Relaxed structures: Pm-3m SrHg(111) on Cm ScAl3N4(010) [wurtzite (11-20)]

2 cells of SrHg(111) on 1 of ScAl3N4(010), with [10-1] along [001]; the film is strained by +4.5% and +0.1% in the plane and −1.0% along its normal. The learned potential PET-MAD placed the film on the substrate, for up to three pairs of terminations. DFT then relaxed up to 6 Å on each side of the interface, with the rest of the substrate held and the rest of the film rigid, and the same atoms of each slab alone.

The interface (36 Al, 12 Hg, 48 N, 12 Sc and 12 Sr atoms), relaxed in r2SCAN+rVV10:
120
Lattice="5.592 0 0 0.0003 10.1111 0 0 0 44.8" pbc="T T F"
Sc 2.716 4.989 6.539
N 4.553 9.406 6.62
N 4.642 4.471 6.823
N 2.858 1.934 6.905
N 2.779 6.927 6.9
Al 3.014 0.13 6.99
Al 4.407 7.66 7.024
Al 4.484 2.709 7.117
N 1.727 4.414 8.234
Sc 0.026 10.06 8.215
Al 5.574 5.096 8.313
N 0.006 2.033 8.411
Al 1.829 2.548 8.36
N 0.002 7.06 8.368
Al 1.869 7.601 8.356
N 2.005 9.515 8.353
Sc 2.772 5.04 9.892
N 4.581 9.48 9.892
Al 2.841 0.035 9.96
N 2.82 2.008 9.964
Al 4.686 2.615 10.001
N 4.776 4.523 9.957
N 2.784 7.117 9.979
Al 4.636 7.603 9.985
N 0.002 2.079 11.546
Al 1.863 2.544 11.546
N 1.758 4.414 11.546
Al 0.037 5.108 11.546
N 0.039 7.068 11.546
Al 1.907 7.681 11.546
N 1.998 9.583 11.546
Sc 0.002 10.11 11.546
Al 2.833 0.052 13.146
N 2.835 2.012 13.146
Al 4.702 2.625 13.146
N 4.794 4.527 13.146
Sc 2.797 5.054 13.146
N 2.798 7.134 13.146
Al 4.659 7.6 13.146
N 4.554 9.47 13.146
N 0.002 2.079 14.747
Al 1.863 2.544 14.747
N 1.758 4.414 14.747
Al 0.037 5.108 14.747
N 0.039 7.068 14.747
Al 1.907 7.681 14.747
N 1.998 9.583 14.747
Sc 0.002 10.11 14.747
Al 2.833 0.052 16.348
N 2.835 2.012 16.348
Al 4.702 2.625 16.348
N 4.794 4.527 16.348
Sc 2.797 5.054 16.348
N 2.798 7.134 16.348
Al 4.659 7.6 16.348
N 4.554 9.47 16.348
N 0.002 2.079 17.949
Al 1.863 2.544 17.949
N 1.758 4.414 17.949
Al 0.037 5.108 17.949
N 0.039 7.068 17.949
Al 1.907 7.681 17.949
N 1.998 9.583 17.949
Sc 0.002 10.11 17.949
Al 2.837 0.047 19.53
N 2.828 2.021 19.522
Al 4.696 2.612 19.533
N 4.79 4.522 19.549
N 2.798 7.101 19.53
Al 4.648 7.612 19.547
Sc 2.788 5.03 19.594
N 4.574 9.491 19.59
N 5.572 2.033 21.115
Al 1.814 2.551 21.054
Al 1.881 7.65 21.101
N 1.965 9.545 21.059
Al 0.011 5.113 21.159
N 0.004 7.078 21.15
N 1.754 4.424 21.251
Sc 5.567 10.051 21.283
N 2.789 1.967 22.622
Al 2.735 0.018 22.669
Al 4.619 2.575 22.69
N 4.729 4.474 22.714
N 2.756 7.075 22.724
Al 4.595 7.581 22.781
N 4.425 9.446 22.893
Sc 2.752 5.02 22.954
Al 1.582 2.509 23.886
N 1.589 9.589 23.994
Al 1.66 7.763 24.082
N 5.499 1.967 24.219
Al 5.577 5.066 24.306
N 0.019 6.945 24.265
Sc 5.333 0.022 24.603
N 1.655 4.203 24.567
Hg 3.562 4.47 26.165
Hg 2.253 9.406 26.365
Sr 4.79 7.309 26.727
Sr 0.76 2.851 26.799
Hg 4.239 0.646 27.974
Hg 1.805 6.022 28.228
Sr 1.376 9.293 29.332
Sr 4.049 4.04 29.398
Hg 4.158 7.474 30.209
Hg 1.271 2.494 30.406
Sr 4.107 0.776 31.517
Sr 1.311 5.832 31.517
Hg 4.107 4.146 32.645
Hg 1.312 9.202 32.645
Sr 1.312 2.446 33.771
Sr 4.108 7.502 33.771
Hg 4.105 0.758 34.913
Hg 1.31 5.813 34.913
Sr 4.108 4.123 35.986
Sr 1.312 9.179 35.986
Hg 1.309 2.437 37.165
Hg 4.105 7.492 37.165
Sr 4.107 0.755 38.246
Sr 1.311 5.811 38.246

The strained slab of Pm-3m SrHg(111) alone (12 Hg and 12 Sr atoms), relaxed in r2SCAN+rVV10:
24
Lattice="5.592 0 0 0.0003 10.1111 0 0 0 25.6" pbc="T T F"
Hg 4.158 4.316 6.941
Hg 1.362 9.371 6.941
Sr 1.361 2.542 7.55
Sr 4.157 7.598 7.55
Hg 4.157 0.8 8.59
Hg 1.361 5.856 8.59
Sr 4.157 4.199 9.992
Sr 1.361 9.255 9.992
Hg 1.361 2.514 10.957
Hg 4.157 7.57 10.957
Sr 4.156 0.814 12.121
Sr 1.36 5.869 12.121
Hg 4.156 4.184 13.249
Hg 1.361 9.24 13.249
Sr 1.361 2.484 14.375
Sr 4.157 7.539 14.375
Hg 4.154 0.795 15.517
Hg 1.359 5.851 15.517
Sr 4.157 4.161 16.59
Sr 1.361 9.216 16.59
Hg 1.358 2.474 17.769
Hg 4.154 7.53 17.769
Sr 4.156 0.793 18.85
Sr 1.36 5.848 18.85

The interface (36 Al, 12 Hg, 48 N, 12 Sc and 12 Sr atoms), relaxed in r2SCAN+rVV10:
120
Lattice="5.592 0 0 0.0003 10.1111 0 0 0 46.08" pbc="T T F"
Sc 2.716 4.989 7.125
N 4.553 9.406 7.207
N 4.642 4.471 7.409
N 2.858 1.934 7.492
N 2.779 6.927 7.487
Al 3.014 0.13 7.576
Al 4.407 7.66 7.61
Al 4.484 2.709 7.703
N 1.727 4.414 8.82
Sc 0.026 10.06 8.802
Al 1.829 2.548 8.947
Al 5.574 5.096 8.899
Al 1.869 7.601 8.942
N 2.005 9.515 8.94
N 0.006 2.033 8.997
N 0.002 7.06 8.954
Al 2.841 0.035 10.546
N 4.776 4.523 10.543
Sc 2.772 5.04 10.478
N 4.581 9.48 10.478
N 2.82 2.008 10.551
Al 4.686 2.615 10.588
N 2.784 7.117 10.566
Al 4.636 7.603 10.572
N 0.002 2.079 12.132
Al 1.863 2.544 12.132
N 1.758 4.414 12.132
Al 0.037 5.108 12.132
N 0.039 7.068 12.132
Al 1.907 7.681 12.132
N 1.998 9.583 12.132
Sc 0.002 10.11 12.132
Al 2.833 0.052 13.733
N 2.835 2.012 13.733
Al 4.702 2.625 13.733
N 4.794 4.527 13.733
Sc 2.797 5.054 13.733
N 2.798 7.134 13.733
Al 4.659 7.6 13.733
N 4.554 9.47 13.733
N 0.002 2.079 15.334
Al 1.863 2.544 15.334
N 1.758 4.414 15.334
Al 0.037 5.108 15.334
N 0.039 7.068 15.334
Al 1.907 7.681 15.334
N 1.998 9.583 15.334
Sc 0.002 10.11 15.334
Al 2.833 0.052 16.934
N 2.835 2.012 16.934
Al 4.702 2.625 16.934
N 4.794 4.527 16.934
Sc 2.797 5.054 16.934
N 2.798 7.134 16.934
Al 4.659 7.6 16.934
N 4.554 9.47 16.934
N 0.002 2.079 18.535
Al 1.863 2.544 18.535
N 1.758 4.414 18.535
Al 0.037 5.108 18.535
N 0.039 7.068 18.535
Al 1.907 7.681 18.535
N 1.998 9.583 18.535
Sc 0.002 10.11 18.535
Al 2.837 0.058 20.137
N 2.834 2.022 20.126
Al 4.707 2.617 20.128
N 4.789 4.523 20.139
N 2.801 7.099 20.091
Al 4.646 7.606 20.109
Sc 2.784 5.014 20.187
N 4.57 9.483 20.169
Al 1.866 7.659 21.612
N 0.002 2.052 21.703
Al 1.849 2.537 21.701
N 0 7.067 21.702
N 1.994 9.561 21.718
N 1.754 4.408 21.835
Al 0.008 5.084 21.767
Sc 5.581 10.09 21.831
N 2.721 7.046 23.209
N 2.854 1.975 23.287
Al 4.705 2.578 23.325
N 4.725 4.48 23.341
Al 4.535 7.595 23.262
Al 2.817 0.011 23.373
Sc 2.734 4.995 23.544
N 4.543 9.452 23.477
Al 1.473 7.73 24.362
Al 1.744 2.579 24.641
N 0.077 1.906 24.78
N 5.47 7.024 24.785
N 1.912 9.398 24.84
Al 5.499 5.165 24.969
N 1.586 4.331 25.149
Sc 0.026 10.075 25.182
Sr 3.54 7.914 26.641
Sr 0.281 2.896 27.184
Hg 3.302 4.693 27.36
Hg 0.339 9.579 28.136
Sr 0.48 6.228 28.994
Sr 3.173 0.985 29.085
Hg 3.27 7.863 30.057
Hg 0.446 2.526 30.37
Sr 3.235 4.452 31.135
Sr 0.476 9.423 31.383
Hg 3.269 1.062 32.388
Hg 0.473 6.117 32.388
Sr 0.473 2.747 33.517
Sr 3.269 7.802 33.517
Hg 3.266 4.426 34.663
Hg 0.47 9.481 34.663
Sr 3.269 1.067 35.691
Sr 0.473 6.122 35.691
Hg 0.473 2.744 36.935
Hg 3.269 7.799 36.935
Sr 3.272 4.451 38.037
Sr 0.476 9.506 38.037
Hg 3.275 1.176 38.884
Hg 0.479 6.231 38.884

The strained slab of Pm-3m SrHg(111) alone (12 Hg and 12 Sr atoms), relaxed in r2SCAN+rVV10:
24
Lattice="5.592 0 0 0.0003 10.1111 0 0 0 25.6" pbc="T T F"
Sr 0.533 2.795 6.753
Sr 3.329 7.85 6.753
Hg 3.328 4.477 7.834
Hg 0.532 9.533 7.834
Sr 3.331 1.106 9.009
Sr 0.535 6.162 9.009
Hg 0.532 2.798 10.087
Hg 3.329 7.853 10.087
Sr 3.331 4.486 11.23
Sr 0.535 9.541 11.23
Hg 3.33 1.13 12.351
Hg 0.534 6.185 12.351
Sr 0.534 2.815 13.479
Sr 3.33 7.87 13.479
Hg 3.328 4.494 14.626
Hg 0.532 9.549 14.626
Sr 3.331 1.135 15.654
Sr 0.535 6.191 15.654
Hg 0.534 2.812 16.898
Hg 3.33 7.867 16.898
Sr 3.334 4.519 18
Sr 0.538 9.574 18
Hg 3.336 1.244 18.847
Hg 0.541 6.299 18.847
